Relaxed structures: I4/mcm Pt3Ge(101) on Fm-3m Li2O(111)

1 cell of Pt3Ge(101) on 3 of Li2O(111), with [1-1-1] along [1-21]; the film is strained by +1.3% and −0.2% in the plane and +0.1% along its normal. The learned potential PET-MAD placed the film on the substrate, for up to three pairs of terminations. DFT then relaxed up to 6 Å on each side of the interface, with the rest of the substrate held and the rest of the film rigid, and the same atoms of each slab alone.

The interface (6 Ge, 42 Li, 21 O and 18 Pt atoms), relaxed in r2SCAN+rVV10:
87
Lattice="0 5.5906 0 -4.8416 -2.7953 0 0 0 44.8" pbc="T T F"
Li -4.84 -0.934 6.914
Li -3.226 1.861 6.914
Li -1.612 4.657 6.914
O -3.225 -0.001 7.541
O -4.839 2.794 7.541
O -1.611 2.794 7.541
Li -4.837 0.932 8.2
Li -1.61 0.932 8.2
Li -3.223 3.727 8.2
Li -3.227 -0.002 9.512
Li -1.614 2.793 9.512
Li 0 5.588 9.512
O -4.837 0.931 10.169
O -1.609 0.931 10.169
O -3.223 3.726 10.169
Li -4.84 -0.934 10.816
Li -3.227 1.862 10.816
Li -1.613 4.657 10.816
Li -3.228 -1.864 12.121
Li -1.614 0.932 12.121
Li 0 3.727 12.121
O -1.614 -0.932 12.78
O -3.228 1.863 12.78
O 0 1.864 12.78
Li -3.228 0 13.439
Li 0 0 13.439
Li -1.614 2.795 13.439
Li -1.614 -0.932 14.756
Li -3.228 1.863 14.756
Li 0 1.864 14.756
O -3.228 0 15.415
O 0 0 15.415
O -1.614 2.795 15.415
Li -3.228 -1.864 16.074
Li -1.614 0.932 16.074
Li 0 3.727 16.074
Li -3.228 0 17.392
Li 0 0 17.392
Li -1.614 2.795 17.392
O -3.228 -1.863 18.051
O -1.614 0.932 18.051
O 0 3.727 18.051
Li -1.614 -0.932 18.709
Li -3.228 1.863 18.709
Li 0 1.864 18.709
Li -3.196 -1.843 20.017
Li -4.841 0.894 20.019
Li -1.647 0.949 20.016
O -4.839 -0.964 20.672
O -1.586 -0.914 20.673
O -3.258 1.877 20.674
Li 0 0.003 21.149
Li -1.619 2.791 21.349
Li -3.225 0.001 21.359
Li -4.839 -0.953 22.707
Li -3.264 1.876 22.72
Li -1.581 4.666 22.707
O -3.226 -0.006 23.233
O -1.614 2.792 23.204
O -0.009 0.018 23.777
Li -1.822 1.054 24.115
Li -2.99 3.837 24.131
Li -0.019 3.45 24.18
Ge -4.819 -2.763 25.725
Pt -2.763 1.72 26.446
Pt -2.006 -1.138 26.513
Pt -4.734 -0.424 26.574
Ge -1.457 2.943 28.477
Pt -1.401 0.517 28.592
Pt -4.106 1.312 28.797
Pt -3.607 -1.521 28.9
Pt -1.248 4.248 30.718
Ge -3.295 0.039 30.863
Pt -0.725 1.466 31.051
Pt -3.382 2.524 31.233
Pt -4.647 0.421 32.964
Ge -4.83 -2.698 33.234
Pt -2.413 -1.302 33.235
Pt -2.009 1.491 33.491
Pt -4.503 -1.128 35.201
Pt -4.042 1.675 35.371
Ge -1.81 2.859 35.629
Pt -1.924 -0.278 35.748
Pt -3.267 3.402 37.581
Pt -1.065 1.557 37.653
Pt -0.392 4.255 37.822
Ge -3.152 0.254 37.959

The strained slab of I4/mcm Pt3Ge(101) alone (6 Ge and 18 Pt atoms), relaxed in r2SCAN+rVV10:
24
Lattice="0 5.5906 0 -4.8416 -2.7953 0 0 0 25.6" pbc="T T F"
Ge -0.008 0.006 7.023
Pt -2.735 1.616 7.093
Pt -2.118 4.33 7.214
Pt -4.772 -0.341 7.292
Pt -1.348 0.485 9.237
Ge -1.464 2.94 9.204
Pt -4.04 1.377 9.488
Pt -3.592 -1.408 9.706
Pt -1.19 4.19 11.398
Ge -3.18 0.066 11.673
Pt -0.775 1.424 11.746
Pt -3.398 2.531 11.935
Pt -4.663 0.429 13.665
Pt -2.428 -1.294 13.937
Ge -0.005 0.105 13.936
Pt -2.025 1.499 14.193
Pt -4.519 -1.12 15.902
Pt -4.058 1.683 16.073
Ge -1.826 2.867 16.331
Pt -1.94 -0.27 16.45
Pt -3.283 3.41 18.283
Pt -1.081 1.565 18.355
Pt -0.408 4.263 18.523
Ge -3.168 0.262 18.66
